Relaxed crystal structures

SrSiP2 (I-42d), relaxed in PBE:
{"group": "I-42d", "cell": {"a": 6.873, "c": 7.871}, "sites": [["Si", "4a", 0, 0, 0], ["Sr", "4b", 0, 0, 0.5], ["P", "8d", 0.1589, 0.25, 0.125]]}

Sr2GeP4 (I-42d), relaxed in r2SCAN:
{"group": "I-42d", "cell": {"a": 9.908, "c": 7.079}, "sites": [["Sr", "8d", 0.3679, 0.25, 0.125], ["Ge", "4a", 0, 0, 0], ["P", "16e", 0.0635, 0.1602, 0.2163]]}

Sr3WP4 (I-43m), relaxed in PBE:
{"group": "I-43m", "cell": {"a": 7.484}, "sites": [["Sr", "6b", 0, 0.5, 0.5], ["W", "2a", 0, 0, 0], ["P", "8c", 0.1792, 0.1792, 0.1792]]}

Sr2ZnP2 (P-6m2), relaxed in PBE:
{"group": "P-6m2", "cell": {"a": 4.224, "c": 8.442}, "sites": [["Sr", "2g", 0, 0, 0.2975], ["Zn", "1c", "1/3", "2/3", 0], ["P", "1e", "2/3", "1/3", 0], ["P", "1d", "1/3", "2/3", 0.5]]}

Sr2Mg2CuP3 (P63/mmc), relaxed in r2SCAN:
{"group": "P6_3/mmc", "cell": {"a": 4.223, "c": 22.998}, "sites": [["Sr", "4e", 0, 0, 0.1593], ["Cu", "2c", "1/3", "2/3", 0.25], ["P", "2d", "1/3", "2/3", 0.75], ["P", "4f", "1/3", "2/3", 0.0746], ["Mg", "4f", "1/3", "2/3", 0.9594]]}

Sr2Mg2AgP3 (P63/mmc), relaxed in r2SCAN:
{"group": "P6_3/mmc", "cell": {"a": 4.346, "c": 22.827}, "sites": [["Sr", "4e", 0, 0, 0.1582], ["Ag", "2c", "1/3", "2/3", 0.25], ["P", "2d", "1/3", "2/3", 0.75], ["P", "4f", "1/3", "2/3", 0.0742], ["Mg", "4f", "1/3", "2/3", 0.9591]]}

Sr3Mg2Cu2P4 (P-3m1), relaxed in PBE:
{"group": "P-3m1", "cell": {"a": 4.21, "c": 15.79}, "sites": [["Sr", "1b", 0, 0, 0.5], ["Sr", "2c", 0, 0, 0.2333], ["Cu", "2d", "1/3", "2/3", 0.3662], ["P", "2d", "1/3", "2/3", 0.6335], ["P", "2d", "1/3", "2/3", 0.1098], ["Mg", "2d", "1/3", "2/3", 0.9406]]}

Sr2Mg2AuP3 (P63/mmc), relaxed in r2SCAN:
{"group": "P6_3/mmc", "cell": {"a": 4.318, "c": 23.011}, "sites": [["Sr", "4e", 0, 0, 0.1578], ["Au", "2c", "1/3", "2/3", 0.25], ["P", "2d", "1/3", "2/3", 0.75], ["P", "4f", "1/3", "2/3", 0.0738], ["Mg", "4f", "1/3", "2/3", 0.9594]]}
